Relaxed crystal structures

La2Co2O3Se2 (I4/mmm), relaxed in r2SCAN:
{"group": "I4/mmm", "cell": {"a": 4.031, "c": 18.747}, "sites": [["La", "4e", 0.5, 0.5, 0.1835], ["Co", "4c", 0.5, 0, 0], ["Se", "4e", 0, 0, 0.094], ["O", "4d", 0.5, 0, 0.25], ["O", "2b", 0.5, 0.5, 0]]}

LaCoAsO (P4/nmm), relaxed in r2SCAN:
{"group": "P4/nmm", "origin": 2, "cell": {"a": 4.042, "c": 8.453}, "sites": [["La", "2c", 0.25, 0.25, 0.1463], ["Co", "2b", 0.75, 0.25, 0.5], ["As", "2c", 0.25, 0.25, 0.6343], ["O", "2a", 0.75, 0.25, 0]]}

K4CoO2F3 (P4/nmm), relaxed in r2SCAN:
{"group": "P4/nmm", "origin": 2, "cell": {"a": 3.777, "c": 23.825}, "sites": [["K", "2c", 0.25, 0.25, 0.6122], ["K", "2c", 0.25, 0.25, 0.833], ["K", "2c", 0.25, 0.25, 0.0558], ["K", "2c", 0.25, 0.25, 0.2792], ["Co", "2c", 0.25, 0.25, 0.4697], ["O", "2b", 0.75, 0.25, 0.5], ["O", "2c", 0.25, 0.25, 0.397], ["F", "2c", 0.25, 0.25, 0.7222], ["F", "2c", 0.25, 0.25, 0.9443], ["F", "2c", 0.25, 0.25, 0.1674]]}

Cs4CoO2F3 (P4/nmm), relaxed in r2SCAN:
{"group": "P4/nmm", "origin": 2, "cell": {"a": 4.094, "c": 26.957}, "sites": [["Cs", "2c", 0.25, 0.25, 0.6043], ["Cs", "2c", 0.25, 0.25, 0.8299], ["Cs", "2c", 0.25, 0.25, 0.0574], ["Cs", "2c", 0.25, 0.25, 0.2862], ["Co", "2c", 0.25, 0.25, 0.4774], ["O", "2b", 0.75, 0.25, 0.5], ["O", "2c", 0.25, 0.25, 0.4135], ["F", "2c", 0.25, 0.25, 0.7189], ["F", "2c", 0.25, 0.25, 0.9444], ["F", "2c", 0.25, 0.25, 0.173]]}

Rb4CoO2F3 (P4/nmm), relaxed in r2SCAN:
{"group": "P4/nmm", "origin": 2, "cell": {"a": 3.923, "c": 25.118}, "sites": [["Rb", "2c", 0.25, 0.25, 0.6076], ["Rb", "2c", 0.25, 0.25, 0.831], ["Rb", "2c", 0.25, 0.25, 0.0566], ["Rb", "2c", 0.25, 0.25, 0.2832], ["Co", "2c", 0.25, 0.25, 0.4733], ["O", "2b", 0.75, 0.25, 0.5], ["O", "2c", 0.25, 0.25, 0.4045], ["F", "2c", 0.25, 0.25, 0.7194], ["F", "2c", 0.25, 0.25, 0.9439], ["F", "2c", 0.25, 0.25, 0.17]]}

Ba4CoOS4 (P4/nmm), relaxed in r2SCAN:
{"group": "P4/nmm", "origin": 2, "cell": {"a": 4.505, "c": 27.128}, "sites": [["Ba", "2c", 0.25, 0.25, 0.589], ["Ba", "2c", 0.25, 0.25, 0.8221], ["Ba", "2c", 0.25, 0.25, 0.0594], ["Ba", "2c", 0.25, 0.25, 0.2987], ["Co", "2c", 0.25, 0.25, 0.4632], ["S", "2b", 0.75, 0.25, 0.5], ["O", "2c", 0.25, 0.25, 0.3951], ["S", "2c", 0.25, 0.25, 0.7028], ["S", "2c", 0.25, 0.25, 0.9406], ["S", "2c", 0.25, 0.25, 0.1781]]}

Rb4CoO2F3 (P21), relaxed in r2SCAN:
{"group": "P2_1", "cell": {"a": 5.949, "b": 5.851, "c": 12.495, "beta": 102.96}, "sites": [["Co", "2a", 0.1856, 0.94, 0.0143], ["O", "2a", 0.0011, 0.7002, 0.0018], ["O", "2a", 0.3793, -0.0405, 0.1402], ["F", "2a", 0.1993, -0.0371, 0.8505], ["Rb", "2a", 0.34, 0.45, 0.1607], ["Rb", "2a", 0.1608, 0.4557, 0.831], ["Rb", "2a", 0.4486, -0.046, 0.383], ["Rb", "2a", 0.0584, -0.0441, 0.616], ["F", "2a", 0.4405, 0.4543, 0.3892], ["F", "2a", 0.0431, 0.4561, 0.6069]]}

Rb4CoO2F3 (Cmmm), relaxed in r2SCAN:
{"group": "Cmmm", "cell": {"a": 5.743, "b": 34.939, "c": 4.77}, "sites": [["Co", "4k", 0, 0, 0.2493], ["O", "4i", 0, 0.0416, 0], ["O", "4h", 0.2453, 0, 0.5], ["Rb", "4j", 0, 0.0932, 0.5], ["Rb", "4i", 0, 0.4467, 0], ["Rb", "4i", 0, 0.2101, 0], ["Rb", "4j", 0, 0.326, 0.5], ["F", "4j", 0, 0.4025, 0.5], ["F", "4j", 0, 0.1713, 0.5], ["F", "4i", 0, 0.2879, 0]]}
